Relaxed structures: P4/mmm TaRu(101) on Cmc21 WP2(010)

6 cells of TaRu(101) on 5 of WP2(010), with [010] along [10-1]; the film is strained by −1.2% and −3.8% in the plane and +2.8% along its normal. The learned potential PET-MAD placed the film on the substrate, for up to three pairs of terminations. DFT then relaxed up to 6 Å on each side of the interface, with the rest of the substrate held and the rest of the film rigid, and the same atoms of each slab alone.

The strained slab of P4/mmm TaRu(101) alone (36 Ru and 36 Ta atoms), relaxed in r2SCAN+rVV10:
72
Lattice="3.1716 4.9722 0 -12.6863 4.9722 0 0 0 25.6" pbc="T T F"
Ta -1.954 2.826 6.957
Ta -10.94 5.312 6.957
Ta -5.654 5.312 6.957
Ta -0.368 5.312 6.957
Ta -9.354 7.798 6.957
Ta -4.069 7.798 6.957
Ru -4.596 2.827 7.196
Ru 0.69 2.827 7.196
Ru -8.296 5.313 7.196
Ru -3.011 5.313 7.196
Ru 2.275 5.313 7.196
Ru -6.711 7.799 7.196
Ru -2.754 1.594 9.306
Ta -0.109 1.59 9.291
Ta -9.095 4.076 9.291
Ru -6.454 4.08 9.306
Ta -3.809 4.076 9.291
Ru -1.168 4.08 9.306
Ta 1.477 4.076 9.291
Ru -10.154 6.566 9.306
Ta -7.509 6.562 9.291
Ru -4.868 6.566 9.306
Ta -2.223 6.562 9.291
Ru -8.569 9.052 9.306
Ru -4.565 2.821 11.495
Ru 0.721 2.821 11.495
Ru -8.265 5.307 11.495
Ru -2.98 5.307 11.495
Ru 2.306 5.307 11.495
Ru -6.68 7.793 11.495
Ta -1.916 2.797 11.691
Ta -10.902 5.283 11.691
Ta -5.616 5.283 11.691
Ta -0.33 5.283 11.691
Ta -9.317 7.769 11.691
Ta -4.031 7.769 11.691
Ru -2.274 1.309 13.957
Ta 0.369 1.309 13.957
Ta -8.618 3.795 13.957
Ru -5.974 3.795 13.957
Ta -3.332 3.795 13.957
Ru -0.688 3.795 13.957
Ta 1.954 3.795 13.957
Ru -9.674 6.281 13.957
Ta -7.032 6.282 13.957
Ru -4.388 6.281 13.957
Ta -1.746 6.282 13.957
Ru -8.088 8.767 13.957
Ru -3.943 2.433 16.325
Ru 1.343 2.433 16.325
Ta -1.311 2.452 16.274
Ta -10.297 4.938 16.274
Ru -7.644 4.919 16.325
Ta -5.011 4.938 16.274
Ru -2.358 4.919 16.325
Ta 0.275 4.938 16.274
Ru 2.928 4.919 16.325
Ta -8.711 7.424 16.274
Ru -6.058 7.405 16.325
Ta -3.425 7.424 16.274
Ru -2.093 1.197 18.377
Ru -5.793 3.683 18.377
Ru -0.507 3.683 18.377
Ru -9.493 6.169 18.377
Ru -4.208 6.169 18.377
Ru -7.908 8.655 18.377
Ta 0.544 1.207 18.64
Ta -8.442 3.693 18.64
Ta -3.156 3.693 18.64
Ta 2.13 3.693 18.64
Ta -6.856 6.179 18.64
Ta -1.57 6.179 18.64
